Relaxed crystal structures

ScNb2Pd (P4/mmm), relaxed in r2SCAN:
{"group": "P4/mmm", "cell": {"a": 4.562, "c": 6.953}, "sites": [["Sc", "2e", 0, 0.5, 0.5], ["Nb", "2f", 0, 0.5, 0], ["Nb", "2g", 0, 0, 0.2181], ["Pd", "2h", 0.5, 0.5, 0.2501]]}

ScNb2Pd (P4mm), relaxed in r2SCAN:
{"group": "P4mm", "cell": {"a": 3.364, "c": 6.457}, "sites": [["Sc", "1a", 0, 0, 0], ["Pd", "1b", 0.5, 0.5, 0.2346], ["Nb", "1a", 0, 0, 0.5062], ["Nb", "1b", 0.5, 0.5, 0.7123]]}

ScNb2Pd (F-43m), relaxed in r2SCAN:
{"group": "F-43m", "cell": {"a": 6.552}, "sites": [["Nb", "4a", 0, 0, 0], ["Nb", "4c", 0.25, 0.25, 0.25], ["Sc", "4b", 0.5, 0.5, 0.5], ["Pd", "4d", 0.75, 0.75, 0.75]]}

ScNb2Pd (P4/mmm), relaxed in r2SCAN:
{"group": "P4/mmm", "cell": {"a": 3.349, "c": 13.019}, "sites": [["Pd", "1a", 0, 0, 0], ["Sc", "2h", 0.5, 0.5, 0.1249], ["Nb", "2g", 0, 0, 0.2659], ["Nb", "2h", 0.5, 0.5, 0.3737], ["Pd", "1b", 0, 0, 0.5]]}

ScNb2Pd (P4mm), relaxed in r2SCAN:
{"group": "P4mm", "cell": {"a": 3.303, "c": 131.738}, "sites": [["Sc", "1a", 0, 0, 0], ["Pd", "1b", 0.5, 0.5, 0.0126], ["Sc", "1a", 0, 0, 0.0248], ["Pd", "1b", 0.5, 0.5, 0.0371], ["Sc", "1a", 0, 0, 0.0497], ["Pd", "1b", 0.5, 0.5, 0.0621], ["Sc", "1a", 0, 0, 0.0746], ["Pd", "1b", 0.5, 0.5, 0.0871], ["Sc", "1a", 0, 0, 0.0996], ["Pd", "1b", 0.5, 0.5, 0.1121], ["Sc", "1a", 0, 0, 0.1245], ["Pd", "1b", 0.5, 0.5, 0.1369], ["Sc", "1a", 0, 0, 0.1494], ["Pd", "1b", 0.5, 0.5, 0.1618], ["Sc", "1a", 0, 0, 0.1743], ["Pd", "1b", 0.5, 0.5, 0.1867], ["Sc", "1a", 0, 0, 0.1992], ["Pd", "1b", 0.5, 0.5, 0.2117], ["Sc", "1a", 0, 0, 0.2241], ["Pd", "1b", 0.5, 0.5, 0.2366], ["Sc", "1a", 0, 0, 0.249], ["Pd", "1b", 0.5, 0.5, 0.2615], ["Sc", "1a", 0, 0, 0.2739], ["Pd", "1b", 0.5, 0.5, 0.2864], ["Sc", "1a", 0, 0, 0.2988], ["Pd", "1b", 0.5, 0.5, 0.3113], ["Sc", "1a", 0, 0, 0.3238], ["Pd", "1b", 0.5, 0.5, 0.3362], ["Sc", "1a", 0, 0, 0.3487], ["Pd", "1b", 0.5, 0.5, 0.3611], ["Sc", "1a", 0, 0, 0.3736], ["Pd", "1b", 0.5, 0.5, 0.386], ["Sc", "1a", 0, 0, 0.3985], ["Pd", "1b", 0.5, 0.5, 0.4109], ["Sc", "1a", 0, 0, 0.4234], ["Pd", "1b", 0.5, 0.5, 0.4359], ["Sc", "1a", 0, 0, 0.4484], ["Pd", "1b", 0.5, 0.5, 0.4609], ["Sc", "1a", 0, 0, 0.4732], ["Pd", "1b", 0.5, 0.5, 0.4856], ["Nb", "1a", 0, 0, 0.4981], ["Nb", "1b", 0.5, 0.5, 0.5099], ["Nb", "1a", 0, 0, 0.5221], ["Nb", "1b", 0.5, 0.5, 0.5351], ["Nb", "1a", 0, 0, 0.5474], ["Nb", "1b", 0.5, 0.5, 0.56], ["Nb", "1a", 0, 0, 0.5726], ["Nb", "1b", 0.5, 0.5, 0.585], ["Nb", "1a", 0, 0, 0.5976], ["Nb", "1b", 0.5, 0.5, 0.6102], ["Nb", "1a", 0, 0, 0.6227], ["Nb", "1b", 0.5, 0.5, 0.6352], ["Nb", "1a", 0, 0, 0.6478], ["Nb", "1b", 0.5, 0.5, 0.6603], ["Nb", "1a", 0, 0, 0.6728], ["Nb", "1b", 0.5, 0.5, 0.6854], ["Nb", "1a", 0, 0, 0.6979], ["Nb", "1b", 0.5, 0.5, 0.7104], ["Nb", "1a", 0, 0, 0.723], ["Nb", "1b", 0.5, 0.5, 0.7355], ["Nb", "1a", 0, 0, 0.7481], ["Nb", "1b", 0.5, 0.5, 0.7606], ["Nb", "1a", 0, 0, 0.7731], ["Nb", "1b", 0.5, 0.5, 0.7857], ["Nb", "1a", 0, 0, 0.7982], ["Nb", "1b", 0.5, 0.5, 0.8107], ["Nb", "1a", 0, 0, 0.8233], ["Nb", "1b", 0.5, 0.5, 0.8358], ["Nb", "1a", 0, 0, 0.8483], ["Nb", "1b", 0.5, 0.5, 0.8609], ["Nb", "1a", 0, 0, 0.8734], ["Nb", "1b", 0.5, 0.5, 0.886], ["Nb", "1a", 0, 0, 0.8985], ["Nb", "1b", 0.5, 0.5, 0.911], ["Nb", "1a", 0, 0, 0.9236], ["Nb", "1b", 0.5, 0.5, 0.9362], ["Nb", "1a", 0, 0, 0.9485], ["Nb", "1b", 0.5, 0.5, 0.9613], ["Nb", "1a", 0, 0, 0.9739], ["Nb", "1b", 0.5, 0.5, 0.9854]]}

ScNb2Pd (Pmma), relaxed in r2SCAN:
{"group": "Pmma", "cell": {"a": 4.641, "b": 3.297, "c": 93.841}, "sites": [["Sc", "2e", 0.25, 0, 0.0124], ["Pd", "2f", 0.25, 0.5, 0.9876], ["Sc", "2e", 0.25, 0, 0.9627], ["Pd", "2f", 0.25, 0.5, 0.0373], ["Sc", "2e", 0.25, 0, 0.0622], ["Pd", "2f", 0.25, 0.5, 0.9378], ["Sc", "2e", 0.25, 0, 0.9129], ["Pd", "2f", 0.25, 0.5, 0.0871], ["Sc", "2e", 0.25, 0, 0.1119], ["Pd", "2f", 0.25, 0.5, 0.8881], ["Sc", "2e", 0.25, 0, 0.8632], ["Pd", "2f", 0.25, 0.5, 0.1368], ["Sc", "2e", 0.25, 0, 0.1617], ["Pd", "2f", 0.25, 0.5, 0.8385], ["Sc", "2e", 0.25, 0, 0.8135], ["Pd", "2f", 0.25, 0.5, 0.1867], ["Sc", "2e", 0.25, 0, 0.2115], ["Pd", "2f", 0.25, 0.5, 0.7887], ["Sc", "2e", 0.25, 0, 0.7641], ["Pd", "2f", 0.25, 0.5, 0.2371], ["Nb", "2e", 0.25, 0, 0.2619], ["Nb", "2f", 0.25, 0.5, 0.7372], ["Nb", "2e", 0.25, 0, 0.713], ["Nb", "2f", 0.25, 0.5, 0.2871], ["Nb", "2e", 0.25, 0, 0.3121], ["Nb", "2f", 0.25, 0.5, 0.6882], ["Nb", "2e", 0.25, 0, 0.6629], ["Nb", "2f", 0.25, 0.5, 0.3371], ["Nb", "2e", 0.25, 0, 0.3621], ["Nb", "2f", 0.25, 0.5, 0.6378], ["Nb", "2e", 0.25, 0, 0.6128], ["Nb", "2f", 0.25, 0.5, 0.3873], ["Nb", "2e", 0.25, 0, 0.4123], ["Nb", "2f", 0.25, 0.5, 0.5878], ["Nb", "2e", 0.25, 0, 0.5627], ["Nb", "2f", 0.25, 0.5, 0.4373], ["Nb", "2e", 0.25, 0, 0.4624], ["Nb", "2f", 0.25, 0.5, 0.5376], ["Nb", "2e", 0.25, 0, 0.5126], ["Nb", "2f", 0.25, 0.5, 0.4875]]}

ScNb2Pd (P4/nmm), relaxed in r2SCAN:
{"group": "P4/nmm", "origin": 2, "cell": {"a": 3.301, "c": 132.139}, "sites": [["Sc", "2c", 0.25, 0.25, 0.0086], ["Pd", "2c", 0.25, 0.25, 0.9791], ["Sc", "2c", 0.25, 0.25, 0.0332], ["Pd", "2c", 0.25, 0.25, 0.9545], ["Sc", "2c", 0.25, 0.25, 0.058], ["Pd", "2c", 0.25, 0.25, 0.9295], ["Sc", "2c", 0.25, 0.25, 0.0829], ["Pd", "2c", 0.25, 0.25, 0.9046], ["Sc", "2c", 0.25, 0.25, 0.1078], ["Pd", "2c", 0.25, 0.25, 0.8797], ["Sc", "2c", 0.25, 0.25, 0.1326], ["Pd", "2c", 0.25, 0.25, 0.855], ["Sc", "2c", 0.25, 0.25, 0.1575], ["Pd", "2c", 0.25, 0.25, 0.8302], ["Sc", "2c", 0.25, 0.25, 0.1824], ["Pd", "2c", 0.25, 0.25, 0.8051], ["Sc", "2c", 0.25, 0.25, 0.2073], ["Pd", "2c", 0.25, 0.25, 0.7802], ["Sc", "2c", 0.25, 0.25, 0.2321], ["Pd", "2c", 0.25, 0.25, 0.7556], ["Nb", "2c", 0.25, 0.25, 0.2569], ["Nb", "2c", 0.25, 0.25, 0.7313], ["Nb", "2c", 0.25, 0.25, 0.2809], ["Nb", "2c", 0.25, 0.25, 0.7062], ["Nb", "2c", 0.25, 0.25, 0.3061], ["Nb", "2c", 0.25, 0.25, 0.6814], ["Nb", "2c", 0.25, 0.25, 0.3312], ["Nb", "2c", 0.25, 0.25, 0.6564], ["Nb", "2c", 0.25, 0.25, 0.3562], ["Nb", "2c", 0.25, 0.25, 0.6313], ["Nb", "2c", 0.25, 0.25, 0.3812], ["Nb", "2c", 0.25, 0.25, 0.6063], ["Nb", "2c", 0.25, 0.25, 0.4062], ["Nb", "2c", 0.25, 0.25, 0.5813], ["Nb", "2c", 0.25, 0.25, 0.4312], ["Nb", "2c", 0.25, 0.25, 0.5563], ["Nb", "2c", 0.25, 0.25, 0.4562], ["Nb", "2c", 0.25, 0.25, 0.5313], ["Nb", "2c", 0.25, 0.25, 0.4812], ["Nb", "2c", 0.25, 0.25, 0.5063]]}

ScNb2Pd (Pmma), relaxed in r2SCAN:
{"group": "Pmma", "cell": {"a": 4.536, "b": 3.317, "c": 19.084}, "sites": [["Sc", "2e", 0.25, 0, 0.0621], ["Pd", "2f", 0.25, 0.5, 0.9398], ["Sc", "2e", 0.25, 0, 0.8172], ["Pd", "2f", 0.25, 0.5, 0.1898], ["Nb", "2e", 0.25, 0, 0.312], ["Nb", "2f", 0.25, 0.5, 0.6836], ["Nb", "2e", 0.25, 0, 0.5629], ["Nb", "2f", 0.25, 0.5, 0.4386]]}

ScNb2Pd (Pmma), relaxed in r2SCAN:
{"group": "Pmma", "cell": {"a": 4.605, "b": 3.306, "c": 37.727}, "sites": [["Sc", "2e", 0.25, 0, 0.031], ["Sc", "2e", 0.25, 0, 0.1551], ["Sc", "2e", 0.25, 0, 0.7843], ["Sc", "2e", 0.25, 0, 0.9071], ["Nb", "2e", 0.25, 0, 0.2804], ["Nb", "2e", 0.25, 0, 0.4063], ["Nb", "2e", 0.25, 0, 0.5311], ["Nb", "2e", 0.25, 0, 0.6566], ["Nb", "2f", 0.25, 0.5, 0.3436], ["Nb", "2f", 0.25, 0.5, 0.4684], ["Nb", "2f", 0.25, 0.5, 0.5946], ["Nb", "2f", 0.25, 0.5, 0.7172], ["Pd", "2f", 0.25, 0.5, 0.0933], ["Pd", "2f", 0.25, 0.5, 0.2187], ["Pd", "2f", 0.25, 0.5, 0.8456], ["Pd", "2f", 0.25, 0.5, 0.9692]]}
